Relaxed structures: Fm-3m SrS(100) on I-42d AgAlSe2(101)

4 cells of SrS(100) on 2 of AgAlSe2(101), with [001] along [010]; the film is strained by +3.0% and −0.8% in the plane and −0.1% along its normal. The learned potential PET-MAD placed the film on the substrate, for up to three pairs of terminations. DFT then relaxed up to 6 Å on each side of the interface, with the rest of the substrate held and the rest of the film rigid, and the same atoms of each slab alone.

The interface (16 Ag, 16 Al, 24 S, 32 Se and 24 Sr atoms), relaxed in r2SCAN+rVV10:
112
Lattice="5.9761 0 0 0 12.4091 0 0 0 50.4" pbc="T T F"
Se 3.868 2.917 6.655
Se 0.88 9.122 6.655
Ag 5.735 1.438 7.252
Ag 2.747 7.642 7.252
Ag 5.642 4.197 8.029
Ag 2.654 10.402 8.029
Se 1.631 0.427 8.516
Se 4.619 6.631 8.516
Al 3.069 2.38 8.8
Al 0.081 8.584 8.8
Se 1.736 4.245 9.579
Se 4.724 10.45 9.579
Al 2.989 6.187 10.223
Al 0.001 12.392 10.223
Se 4.474 1.778 10.678
Se 1.486 7.982 10.678
Ag 0 3.775 11.524
Ag 2.988 9.979 11.524
Se 4.264 5.686 12.178
Se 1.276 11.89 12.178
Ag 2.988 1.392 12.833
Ag 0 7.597 12.833
Se 1.494 3.408 13.679
Se 4.482 9.613 13.679
Al 2.988 5.214 14.143
Al 0 11.418 14.143
Se 4.7 0.92 14.797
Se 1.712 7.125 14.797
Al 0 2.831 15.452
Al 2.988 9.036 15.452
Se 4.482 4.637 15.916
Se 1.494 10.842 15.916
Ag 2.988 0.448 16.761
Ag 0 6.653 16.761
Se 1.276 2.359 17.416
Se 4.264 8.564 17.416
Ag 2.988 4.27 18.071
Ag 0 10.475 18.071
Se 4.482 0.082 18.916
Se 1.494 6.286 18.916
Al 0 1.887 19.38
Al 2.988 8.092 19.38
Se 4.7 3.798 20.035
Se 1.712 10.003 20.035
Al 0 5.709 20.689
Al 2.988 11.914 20.689
Se 1.494 1.311 21.153
Se 4.482 7.515 21.153
Ag 3.037 3.278 22.122
Ag 0.14 9.432 22.131
Se 1.367 5.316 22.588
Se 4.227 11.308 22.612
Ag 0.144 0.536 23.299
Ag 3.247 7.108 23.48
Se 4.808 2.803 24.009
Se 1.549 8.995 24.32
Al 0.095 4.835 24.557
Al 2.948 10.922 24.592
Al 2.641 2.486 24.817
Se 1.705 0.412 25.394
Se 4.768 6.533 25.563
Se 1.849 4.268 26.042
Al 5.929 8.587 26.107
Se 4.515 10.461 26.255
S 0.298 8.571 28.364
Sr 0.048 5.499 28.727
Sr 3.185 8.805 28.742
Sr 5.952 12.034 28.719
S 5.89 2.54 28.877
Sr 2.925 2.594 28.863
S 3.062 5.738 28.934
S 2.927 11.946 28.95
S 3.062 8.793 31.731
S 2.98 2.59 31.828
Sr 5.97 2.566 31.805
S 0.041 5.714 31.773
Sr 3.028 5.679 31.798
Sr 0.073 8.763 31.815
S 0.005 11.813 31.765
Sr 2.997 11.895 31.803
S 0.028 2.574 34.791
Sr 3.017 2.574 34.791
Sr 0.028 5.676 34.791
S 3.017 5.676 34.791
S 0.028 8.778 34.791
Sr 3.017 8.778 34.791
Sr 0.028 11.881 34.791
S 3.017 11.881 34.791
Sr 0.028 2.574 37.8
S 3.017 2.574 37.8
S 0.028 5.676 37.8
Sr 3.017 5.676 37.8
Sr 0.028 8.778 37.8
S 3.017 8.778 37.8
S 0.028 11.881 37.8
Sr 3.017 11.881 37.8
S 0.033 2.575 40.797
Sr 3.021 2.578 40.812
Sr 0.033 5.68 40.812
S 3.021 5.678 40.797
S 0.033 8.78 40.797
Sr 3.021 8.783 40.812
Sr 0.033 11.885 40.812
S 3.021 11.882 40.797
Sr 0.031 2.575 43.74
Sr 3.019 5.677 43.74
Sr 0.031 8.779 43.74
Sr 3.019 11.881 43.74
S 3.019 2.575 43.787
S 0.031 5.677 43.787
S 3.019 8.78 43.787
S 0.031 11.882 43.787

The strained slab of Fm-3m SrS(100) alone (24 S and 24 Sr atoms), relaxed in r2SCAN+rVV10:
48
Lattice="5.9761 0 0 0 12.4091 0 0 0 28" pbc="T T F"
S 0.03 2.583 6.509
S 3.018 5.685 6.509
S 0.03 8.787 6.509
S 3.018 11.889 6.509
Sr 3.018 2.582 6.556
Sr 0.03 5.684 6.556
Sr 3.018 8.786 6.556
Sr 0.03 11.888 6.556
Sr 0.029 2.582 9.483
S 3.016 2.583 9.499
S 0.028 5.686 9.499
Sr 3.017 5.685 9.483
Sr 0.029 8.787 9.483
S 3.016 8.788 9.499
S 0.028 11.89 9.499
Sr 3.017 11.889 9.483
S 0.028 2.582 12.495
Sr 3.016 2.582 12.495
Sr 0.028 5.684 12.495
S 3.016 5.684 12.495
S 0.028 8.786 12.495
Sr 3.016 8.786 12.495
Sr 0.028 11.889 12.495
S 3.016 11.889 12.495
Sr 0.028 2.582 15.503
S 3.016 2.582 15.503
S 0.028 5.684 15.503
Sr 3.016 5.684 15.503
Sr 0.028 8.786 15.503
S 3.016 8.786 15.503
S 0.028 11.889 15.503
Sr 3.016 11.889 15.503
S 0.032 2.583 18.5
Sr 3.021 2.586 18.515
Sr 0.033 5.688 18.515
S 3.02 5.685 18.5
S 0.032 8.788 18.5
Sr 3.021 8.79 18.515
Sr 0.033 11.893 18.515
S 3.02 11.89 18.5
Sr 0.03 2.582 21.443
Sr 3.018 5.685 21.443
Sr 0.03 8.787 21.443
Sr 3.018 11.889 21.443
S 3.018 2.583 21.491
S 0.03 5.685 21.491
S 3.018 8.787 21.491
S 0.03 11.89 21.491

The interface (16 Ag, 16 Al, 24 S, 32 Se and 24 Sr atoms), relaxed in r2SCAN+rVV10:
112
Lattice="5.9761 0 0 0 12.4091 0 0 0 50.4" pbc="T T F"
Se 1.581 0.528 6.599
Se 4.569 6.733 6.599
Se 1.657 4.367 7.423
Se 4.645 10.572 7.423
Al 2.615 2.254 7.707
Al 5.603 8.458 7.707
Al 3.016 6.144 8.259
Al 0.028 12.348 8.259
Se 4.627 1.885 8.846
Se 1.639 8.09 8.846
Ag 0.173 3.979 9.551
Ag 3.161 10.183 9.551
Se 4.255 5.691 10.278
Se 1.267 11.896 10.278
Ag 3 1.404 10.865
Ag 0.012 7.609 10.865
Se 1.494 3.408 11.768
Se 4.482 9.613 11.768
Al 2.988 5.214 12.232
Al 0 11.418 12.232
Se 4.7 0.92 12.887
Se 1.712 7.125 12.887
Al 0 2.831 13.541
Al 2.988 9.036 13.541
Se 4.482 4.637 14.005
Se 1.494 10.842 14.005
Ag 2.988 0.448 14.851
Ag 0 6.653 14.851
Se 1.276 2.359 15.505
Se 4.264 8.564 15.505
Ag 2.988 4.27 16.16
Ag 0 10.475 16.16
Se 4.482 0.082 17.006
Se 1.494 6.286 17.006
Al 0 1.887 17.47
Al 2.988 8.092 17.47
Se 4.7 3.798 18.124
Se 1.712 10.003 18.124
Al 0 5.709 18.779
Al 2.988 11.914 18.779
Se 1.494 1.311 19.243
Se 4.482 7.515 19.243
Ag 2.988 3.326 20.088
Ag 0 9.531 20.088
Se 1.276 5.237 20.743
Se 4.264 11.442 20.743
Ag 5.903 0.974 21.356
Ag 3.082 7.082 21.493
Se 4.472 3.006 22.235
Se 1.51 9.129 22.17
Al 0.026 4.761 22.735
Al 3.012 10.891 22.696
Se 1.743 0.461 23.193
Se 4.815 6.692 23.462
Al 2.994 2.357 23.995
Al 0.138 8.646 24.075
Se 4.493 10.395 24.497
Se 1.49 4.162 24.559
Ag 5.75 0.343 24.775
Ag 2.703 6.511 24.937
Se 3.859 1.584 25.997
Se 1.365 8.374 26.019
Ag 0.138 2.916 26.375
Ag 2.587 10.777 26.425
S 2.704 11.761 28.723
Sr 2.881 2.63 28.787
S 5.919 2.609 28.843
S 2.834 5.624 28.795
Sr 5.814 5.786 28.784
Sr 5.707 11.763 28.781
Sr 2.705 8.635 28.899
S 5.637 8.798 29.006
S 2.829 2.511 31.775
Sr 5.813 2.558 31.812
Sr 2.803 5.633 31.793
S 5.792 5.637 31.785
Sr 2.765 11.827 31.789
S 5.753 11.886 31.76
S 2.746 8.741 31.852
Sr 5.74 8.748 31.861
Sr 2.786 2.539 34.805
S 5.774 2.539 34.805
S 2.786 5.641 34.805
Sr 5.774 5.641 34.805
Sr 2.786 8.743 34.805
S 5.774 8.743 34.805
S 2.786 11.846 34.805
Sr 5.774 11.846 34.805
S 2.786 2.539 37.813
Sr 5.774 2.539 37.813
Sr 2.786 5.641 37.813
S 5.774 5.641 37.813
S 2.786 8.743 37.813
Sr 5.774 8.743 37.813
Sr 2.786 11.846 37.813
S 5.774 11.846 37.813
Sr 2.791 2.543 40.825
S 5.779 2.54 40.81
S 2.791 5.643 40.81
Sr 5.779 5.645 40.825
Sr 2.791 8.748 40.825
S 5.779 8.745 40.81
S 2.791 11.847 40.81
Sr 5.779 11.85 40.825
S 2.789 2.54 43.801
Sr 5.777 2.54 43.753
Sr 2.788 5.642 43.753
S 5.777 5.642 43.801
S 2.789 8.745 43.801
Sr 5.777 8.744 43.753
Sr 2.788 11.846 43.753
S 5.777 11.847 43.801
